Relaxed structures: AuSn with Fe on 3 of 10 Au sites

The cell and atoms relaxed within their starting symmetry. The learned potential PET-MAD chose the sites of any additives.

The crystal (Au7Fe3Sn10), relaxed in r2SCAN:
{"group": "P-1", "cell": {"a": 6.898, "b": 7.446, "c": 9.186, "alpha": 113.43, "beta": 91.52, "gamma": 90.04}, "sites": [["Au", "1f", 0.5, 0, 0.5], ["Au", "2i", 0.1079, 0.7949, 0.0916], ["Au", "2i", 0.1923, 0.0989, 0.6986], ["Au", "2i", 0.3024, 0.3923, 0.2999], ["Fe", "1g", 0, 0.5, 0.5], ["Fe", "2i", 0.3998, 0.6975, 0.8984], ["Sn", "2i", 0.0614, 0.8022, 0.7887], ["Sn", "2i", 0.1517, 0.7712, 0.4003], ["Sn", "2i", 0.2693, 0.4154, 0.9964], ["Sn", "2i", 0.3365, 0.3973, 0.61], ["Sn", "2i", 0.4605, 0.0123, 0.1832]]}
